Relaxed surfaces of Zr2CN (I41/amd)

Miller indices refer to the conventional cell with roughly a = 4.6 Å, c = 9.3 Å. A slab's termination, or an adsorbate's site, needn't be the most stable one. Unless it was free, the lattice is the bulk crystal's, which may come from another functional.

A (100) slab (10 C, 10 N and 20 Zr atoms), relaxed in r2SCAN:
40
Lattice="4.6428 0 0 0 9.3276 0 0 0 24.2855" pbc="T T F"
C 3.482 1.179 7.5
C 1.161 8.148 7.5
Zr 1.161 1.162 7.611
N 1.161 3.515 7.555
Zr 3.482 3.485 7.612
Zr 1.161 5.842 7.612
N 3.482 5.813 7.555
Zr 3.482 8.165 7.611
N 1.161 1.163 9.768
C 3.482 3.497 9.771
C 1.161 5.831 9.771
N 3.482 8.165 9.768
Zr 3.482 1.174 9.86
Zr 1.161 3.511 9.879
Zr 3.482 5.816 9.879
Zr 1.161 8.153 9.86
Zr 1.161 1.141 12.143
C 3.482 1.173 12.143
N 1.161 3.51 12.143
Zr 3.482 3.47 12.143
N 3.482 5.818 12.143
Zr 1.161 5.858 12.143
C 1.161 8.155 12.143
Zr 3.482 8.187 12.143
Zr 3.482 1.174 14.426
Zr 1.161 3.511 14.406
Zr 3.482 5.816 14.406
Zr 1.161 8.153 14.426
N 1.161 1.163 14.518
C 3.482 3.497 14.514
C 1.161 5.831 14.514
N 3.482 8.165 14.518
Zr 1.161 1.162 16.675
N 1.161 3.515 16.731
Zr 3.482 3.485 16.674
Zr 1.161 5.842 16.674
N 3.482 5.813 16.731
Zr 3.482 8.165 16.675
C 3.482 1.179 16.785
C 1.161 8.148 16.785

A (001) slab (6 C, 6 N and 12 Zr atoms), relaxed in r2SCAN:
24
Lattice="4.6428 0 0 0 4.6428 0 0 0 26.7012" pbc="T T F"
C 0 3.482 7.514
Zr 0 1.161 7.639
N 2.321 1.161 7.571
Zr 2.321 3.482 7.626
N 0 1.161 9.805
C 2.321 3.482 9.827
Zr 2.321 1.161 9.891
Zr 0 3.482 9.877
Zr 0 1.161 12.204
C 2.321 1.161 12.206
N 0 3.482 12.199
Zr 2.321 3.482 12.165
C 0 1.161 14.496
Zr 2.321 1.161 14.497
Zr 0 3.482 14.537
N 2.321 3.482 14.502
Zr 0 1.161 16.811
Zr 2.321 3.482 16.824
N 2.321 1.161 16.896
C 0 3.482 16.874
N 0 1.161 19.13
Zr 2.321 1.161 19.062
Zr 0 3.482 19.075
C 2.321 3.482 19.187

A (301) slab (14 C, 14 N and 28 Zr atoms), relaxed in r2SCAN:
56
Lattice="4.6428 0 0 -2.3214 14.1826 0 0 0 25.3053" pbc="T T F"
N 1.161 6.021 7.53
Zr 3.482 6.033 7.531
C -1.16 8.118 7.9
Zr 1.161 8.149 8.029
C 1.161 10.431 8.301
Zr -1.161 10.416 8.431
N -1.161 12.651 8.75
Zr 1.161 12.644 8.821
N 3.482 0.726 9.091
Zr 1.161 0.72 9.173
C 1.161 2.98 9.353
Zr 3.482 2.936 9.484
Zr 1.161 5.251 9.607
C 3.482 5.368 9.6
N 1.16 7.723 10.143
Zr -1.161 7.685 10.211
N -1.161 10 10.548
Zr 1.161 10.012 10.654
C 1.161 12.276 10.961
Zr -1.161 12.284 11.066
C 1.16 0.393 11.313
Zr 3.482 0.347 11.41
N 3.482 2.696 11.603
Zr 1.161 2.682 11.697
N 1.161 4.992 11.956
Zr 3.483 5.01 12.002
C -1.161 7.285 12.425
Zr 1.161 7.302 12.415
Zr -1.161 9.582 12.891
C 1.161 9.599 12.88
N -1.161 11.892 13.349
Zr 1.16 11.874 13.304
Zr 1.161 0.019 13.609
N 3.482 0.005 13.702
Zr 3.482 2.354 13.895
C 1.161 2.308 13.992
Zr 1.161 4.599 14.239
C 3.482 4.607 14.345
Zr 3.482 6.872 14.651
N 1.161 6.884 14.757
Zr 1.161 9.199 15.095
N -1.16 9.16 15.162
C 1.161 11.516 15.706
Zr -1.161 11.633 15.698
Zr 1.161 13.947 15.821
C -1.161 13.903 15.953
Zr 1.161 1.981 16.133
N 3.482 1.976 16.214
Zr 3.482 4.24 16.484
N 1.161 4.233 16.555
Zr 1.161 6.467 16.874
C 3.482 6.453 17.005
Zr -1.161 8.735 17.277
C 1.16 8.766 17.405
N -1.161 10.863 17.775
Zr 1.161 10.851 17.774

A (105) slab (12 C, 12 N and 24 Zr atoms), relaxed in r2SCAN:
48
Lattice="4.6428 0 0 -2.3214 12.5088 0 0 0 24.9533" pbc="T T F"
N 1.159 2.012 7.621
Zr 3.484 2.015 7.639
C -1.16 7.2 7.992
Zr 1.161 7.165 8.049
C 3.482 0.055 8.397
Zr 1.161 0.053 8.555
N 1.162 5.261 8.869
Zr 3.482 5.27 8.98
N -1.161 10.452 9.29
Zr 1.16 10.481 9.324
C 3.482 3.019 9.57
Zr 1.161 3.103 9.609
C 1.161 8.22 9.98
Zr -1.161 8.339 9.966
N 1.16 0.892 10.529
Zr 3.482 0.926 10.609
Zr 1.16 6.085 11.029
N 3.482 6.076 10.96
C 1.16 11.236 11.349
Zr -1.16 11.247 11.456
C 1.16 3.893 11.818
Zr 3.483 3.878 11.852
N -1.161 9.07 12.196
Zr 1.161 9.083 12.255
Zr 1.16 1.765 12.698
N 3.482 1.779 12.757
Zr -1.162 6.97 13.101
C 1.161 6.955 13.135
Zr 1.16 12.11 13.498
C -1.16 12.121 13.604
Zr 1.161 4.763 13.925
N 3.482 4.772 13.994
Zr -1.161 9.922 14.344
N 1.161 9.957 14.424
Zr 3.482 2.509 14.988
C 1.161 2.628 14.973
Zr 1.161 7.745 15.344
C -1.16 7.83 15.383
Zr 1.161 0.368 15.63
N 3.482 0.396 15.663
Zr 3.482 5.578 15.973
N 1.159 5.587 16.085
Zr 1.16 10.795 16.398
C -1.161 10.793 16.556
Zr 1.16 3.684 16.904
C 3.481 3.648 16.962
Zr -1.163 8.833 17.314
N 1.162 8.836 17.333

A (101) slab (6 C, 6 N and 12 Zr atoms), relaxed in r2SCAN:
24
Lattice="4.6428 0 0 -2.3214 5.2096 0 0 0 26.43" pbc="T T F"
Zr 1.161 0.136 7.642
N 3.482 0.135 7.625
C 1.161 2.019 8.554
Zr 3.482 1.998 8.683
Zr 1.161 4.119 9.475
C -1.161 4.209 9.495
N 3.482 1.06 10.626
Zr 1.161 1.046 10.669
Zr -1.161 3.184 11.676
N 1.161 3.151 11.652
C 1.161 0.022 12.698
Zr 3.482 0.047 12.688
Zr 1.161 2.097 13.742
C 3.482 2.122 13.732
Zr -1.161 4.169 14.754
N 1.161 4.202 14.778
N 1.161 1.084 15.804
Zr 3.482 1.098 15.761
C -1.161 3.145 16.935
Zr 1.161 3.234 16.955
Zr 1.161 0.146 17.747
C 3.482 0.124 17.876
N 1.161 2.009 18.805
Zr 3.482 2.008 18.788
